Relaxed structures from a DFT study of these cases:
- Zn in place of one Ta atom 0.8 Å below the Si-terminated TaSi2(10-12) surface
- Zn in place of one Ta atom 1.2 Å below the Si-terminated TaSi2(10-12) surface
- Zn in place of one Ta atom 3.3 Å below the Si-terminated TaSi2(10-12) surface
- Zn in place of one Ta atom 4.2 Å below the Si-terminated TaSi2(10-12) surface

They can include metastable forms, forms that only their symmetry keeps from distorting, and reference structures, such as a clean host or a free molecule. Many lattices were held, and may come from another functional. Learned potentials proposed many of the starting structures, and made any amorphous part.

A slab (52 Si, 23 Ta and 1 Zn atoms), relaxed in rev-vdW-DF2 with the first 24 atoms held:
76
Lattice="9.6002 0 0 0 10.607 0 0 0 23.9" pbc="T T F"
Si 1.147 6.573 5.538
Si 5.947 6.573 5.538
Si 3.547 10.157 5.5
Si 8.347 10.157 5.5
Si 2.4 2.47 5.988
Si 7.2 2.47 5.988
Si 3.654 5.536 6.361
Si 8.454 5.536 6.361
Ta 1.2 9.047 6.38
Ta 6 9.047 6.38
Ta 0 1.433 6.81
Ta 4.8 1.433 6.81
Ta 1.2 4.425 7.24
Ta 6 4.425 7.24
Si 3.654 7.937 7.259
Si 8.454 7.937 7.259
Si 2.4 0.395 7.632
Si 7.2 0.395 7.632
Si 3.547 3.315 8.12
Si 8.347 3.315 8.12
Si 1.147 6.899 8.082
Si 5.947 6.899 8.082
Si 0 9.819 8.569
Si 4.8 9.819 8.569
Si 1.254 2.264 8.931
Si 6.056 2.266 8.92
Ta 3.59 5.795 8.978
Ta 8.398 5.792 8.992
Ta 2.394 8.765 9.416
Ta 7.191 8.777 9.407
Ta 3.6 1.16 9.821
Ta 8.397 1.153 9.822
Si 1.251 4.676 9.819
Si 6.055 4.67 9.828
Si 4.799 7.755 10.233
Si 0.004 7.764 10.263
Si 3.555 3.651 10.649
Si 1.139 0.04 10.711
Si 5.934 0.052 10.703
Si 8.329 3.654 10.684
Si 7.155 6.589 11.138
Si 2.375 6.61 11.161
Ta 6.009 2.548 11.524
Ta 1.208 2.55 11.552
Si 3.637 9.627 11.557
Si 8.427 9.624 11.561
Ta 0.002 5.553 11.934
Ta 4.796 5.545 11.957
Si 3.669 1.414 12.41
Si 8.481 1.449 12.419
Ta 5.978 8.514 12.463
Ta 1.13 8.515 12.565
Si 2.431 4.492 12.752
Si 7.256 4.473 12.92
Si 1.127 0.452 13.22
Si 5.939 0.403 13.26
Si 3.472 7.404 13.344
Si 8.209 7.323 13.355
Si 4.791 3.266 13.733
Si 9.56 3.497 13.729
Ta 3.58 9.908 14.118
Ta 8.358 9.906 14.094
Si 1.274 6.262 14.175
Si 6.009 6.328 14.169
Ta 2.4 2.308 14.463
Ta 7.204 2.288 14.482
Ta 3.646 5.234 14.92
Si 6.012 9.237 15.179
Si 1.233 9.687 15.307
Si 4.907 1.215 15.364
Si 0.035 1.297 15.357
Si 9.477 7.774 15.382
Si 5.922 4.204 15.685
Si 4.256 7.686 15.657
Si 1.354 4.273 15.79
Zn 8.634 3.804 16.263

A slab (52 Si, 23 Ta and 1 Zn atoms), relaxed in rev-vdW-DF2 with the first 24 atoms held:
76
Lattice="9.6002 0 0 0 10.607 0 0 0 23.9" pbc="T T F"
Si 1.147 6.573 5.538
Si 5.947 6.573 5.538
Si 3.547 10.157 5.5
Si 8.347 10.157 5.5
Si 2.4 2.47 5.988
Si 7.2 2.47 5.988
Si 3.654 5.536 6.361
Si 8.454 5.536 6.361
Ta 1.2 9.047 6.38
Ta 6 9.047 6.38
Ta 0 1.433 6.81
Ta 4.8 1.433 6.81
Ta 1.2 4.425 7.24
Ta 6 4.425 7.24
Si 3.654 7.937 7.259
Si 8.454 7.937 7.259
Si 2.4 0.395 7.632
Si 7.2 0.395 7.632
Si 3.547 3.315 8.12
Si 8.347 3.315 8.12
Si 1.147 6.899 8.082
Si 5.947 6.899 8.082
Si 0 9.819 8.569
Si 4.8 9.819 8.569
Si 1.251 2.265 8.931
Si 6.053 2.261 8.92
Ta 3.588 5.787 8.98
Ta 8.391 5.791 8.972
Ta 2.389 8.776 9.413
Ta 7.194 8.764 9.412
Ta 3.597 1.162 9.827
Ta 8.399 1.156 9.822
Si 1.247 4.678 9.825
Si 6.043 4.679 9.825
Si 9.594 7.742 10.233
Si 4.794 7.754 10.223
Si 5.937 0.049 10.706
Si 1.118 0.052 10.702
Si 8.336 3.639 10.705
Si 3.543 3.651 10.689
Si 2.376 6.58 11.153
Si 7.188 6.565 11.168
Ta 5.985 2.536 11.502
Ta 1.164 2.543 11.56
Si 3.663 9.638 11.566
Si 8.459 9.64 11.566
Ta 0.009 5.544 11.966
Ta 4.798 5.567 11.959
Si 3.655 1.448 12.409
Ta 1.193 8.525 12.43
Ta 5.988 8.531 12.409
Si 8.32 1.453 12.472
Si 2.395 4.492 12.793
Si 7.173 4.523 12.787
Si 1.154 0.394 13.255
Si 6.049 0.432 13.303
Si 3.523 7.419 13.296
Si 8.338 7.398 13.32
Si 4.881 3.231 13.796
Si 0.014 3.257 13.813
Ta 3.591 9.903 14.147
Si 6.009 6.427 14.227
Ta 8.393 9.897 14.158
Si 1.212 6.385 14.265
Ta 2.434 2.301 14.48
Ta 3.664 5.217 14.905
Ta 8.413 5.224 14.94
Si 1.232 8.999 15.099
Si 6.016 8.964 15.053
Zn 7.456 2.119 15.187
Si 4.92 1.228 15.386
Si 0.473 0.88 15.512
Si 1.222 4.354 15.73
Si 8.906 7.636 15.719
Si 4.013 7.664 15.692
Si 6.031 4.542 15.801

A slab (52 Si, 23 Ta and 1 Zn atoms), relaxed in rev-vdW-DF2 with the first 24 atoms held:
76
Lattice="9.6002 0 0 0 10.607 0 0 0 23.9" pbc="T T F"
Si 1.147 6.573 5.538
Si 5.947 6.573 5.538
Si 3.547 10.157 5.5
Si 8.347 10.157 5.5
Si 2.4 2.47 5.988
Si 7.2 2.47 5.988
Si 3.654 5.536 6.361
Si 8.454 5.536 6.361
Ta 1.2 9.047 6.38
Ta 6 9.047 6.38
Ta 0 1.433 6.81
Ta 4.8 1.433 6.81
Ta 1.2 4.425 7.24
Ta 6 4.425 7.24
Si 3.654 7.937 7.259
Si 8.454 7.937 7.259
Si 2.4 0.395 7.632
Si 7.2 0.395 7.632
Si 3.547 3.315 8.12
Si 8.347 3.315 8.12
Si 1.147 6.899 8.082
Si 5.947 6.899 8.082
Si 0 9.819 8.569
Si 4.8 9.819 8.569
Si 1.255 2.267 8.933
Si 6.049 2.257 8.94
Ta 3.576 5.769 8.956
Ta 8.388 5.784 8.975
Ta 2.397 8.767 9.43
Ta 7.189 8.776 9.408
Ta 3.604 1.161 9.843
Ta 8.4 1.167 9.83
Si 1.233 4.671 9.826
Si 6.04 4.659 9.828
Si 4.795 7.699 10.182
Si 9.573 7.763 10.221
Si 1.129 0.073 10.725
Si 5.949 0.07 10.705
Si 3.542 3.664 10.692
Si 8.342 3.656 10.689
Si 2.38 6.567 11.142
Si 7.152 6.604 11.115
Ta 1.202 2.557 11.548
Ta 6.007 2.527 11.574
Si 3.584 9.687 11.564
Si 8.491 9.682 11.554
Ta 4.789 5.566 11.968
Ta 9.57 5.58 11.965
Si 3.655 1.45 12.446
Si 8.464 1.459 12.44
Zn 5.818 8.443 12.355
Ta 1.187 8.531 12.407
Si 2.366 4.524 12.797
Si 7.163 4.53 12.788
Si 1.169 0.374 13.336
Si 3.402 7.366 13.327
Si 8.371 7.435 13.313
Si 5.969 0.35 13.436
Si 4.791 3.302 13.804
Si 9.595 3.293 13.804
Ta 8.376 9.897 14.138
Ta 3.556 9.891 14.152
Si 1.167 6.463 14.307
Si 5.963 6.376 14.369
Ta 2.388 2.316 14.498
Ta 7.187 2.347 14.496
Ta 3.587 5.263 14.939
Ta 8.387 5.276 14.9
Si 6.031 8.834 14.878
Si 1.202 8.952 15.09
Si 0.044 1.262 15.336
Si 4.827 1.354 15.366
Si 5.951 4.326 15.744
Si 1.162 4.381 15.694
Si 3.896 7.73 15.677
Si 8.788 7.707 15.724

A slab (52 Si, 23 Ta and 1 Zn atoms), relaxed in rev-vdW-DF2 with the first 24 atoms held:
76
Lattice="9.6002 0 0 0 10.607 0 0 0 23.9" pbc="T T F"
Si 1.147 6.573 5.538
Si 5.947 6.573 5.538
Si 3.547 10.157 5.5
Si 8.347 10.157 5.5
Si 2.4 2.47 5.988
Si 7.2 2.47 5.988
Si 3.654 5.536 6.361
Si 8.454 5.536 6.361
Ta 1.2 9.047 6.38
Ta 6 9.047 6.38
Ta 0 1.433 6.81
Ta 4.8 1.433 6.81
Ta 1.2 4.425 7.24
Ta 6 4.425 7.24
Si 3.654 7.937 7.259
Si 8.454 7.937 7.259
Si 2.4 0.395 7.632
Si 7.2 0.395 7.632
Si 3.547 3.315 8.12
Si 8.347 3.315 8.12
Si 1.147 6.899 8.082
Si 5.947 6.899 8.082
Si 0 9.819 8.569
Si 4.8 9.819 8.569
Si 6.034 2.228 8.95
Si 1.259 2.267 8.934
Ta 3.582 5.799 8.977
Ta 8.377 5.777 8.986
Ta 2.389 8.77 9.411
Ta 7.195 8.765 9.397
Ta 3.617 1.184 9.846
Ta 8.413 1.15 9.818
Si 1.243 4.68 9.83
Si 6.029 4.706 9.836
Si 4.798 7.762 10.208
Si 9.585 7.759 10.21
Si 1.146 0.066 10.723
Si 5.97 0.069 10.668
Si 3.503 3.701 10.677
Si 8.373 3.657 10.677
Si 7.173 6.596 11.148
Si 2.369 6.59 11.152
Si 3.648 9.654 11.539
Si 8.44 9.654 11.549
Ta 1.189 2.569 11.559
Zn 6.125 2.454 11.662
Ta 4.798 5.609 11.981
Ta 9.581 5.57 11.983
Si 3.575 1.442 12.412
Ta 1.172 8.529 12.398
Ta 5.977 8.563 12.396
Si 8.548 1.404 12.474
Si 2.39 4.549 12.798
Si 7.148 4.552 12.83
Si 3.515 7.44 13.28
Si 8.318 7.434 13.283
Si 1.182 0.369 13.367
Si 6.019 0.295 13.504
Si 0 3.343 13.796
Si 4.823 3.409 13.802
Ta 3.583 9.911 14.099
Ta 8.399 9.884 14.148
Si 1.184 6.463 14.305
Si 5.99 6.473 14.313
Ta 2.417 2.37 14.468
Ta 7.193 2.354 14.468
Ta 3.595 5.315 14.95
Ta 8.4 5.294 14.952
Si 1.23 8.905 15.042
Si 6.03 8.879 15.075
Si 0.032 1.356 15.337
Si 4.818 1.393 15.303
Si 1.188 4.388 15.72
Si 5.974 4.414 15.745
Si 8.691 7.718 15.689
Si 3.87 7.75 15.685
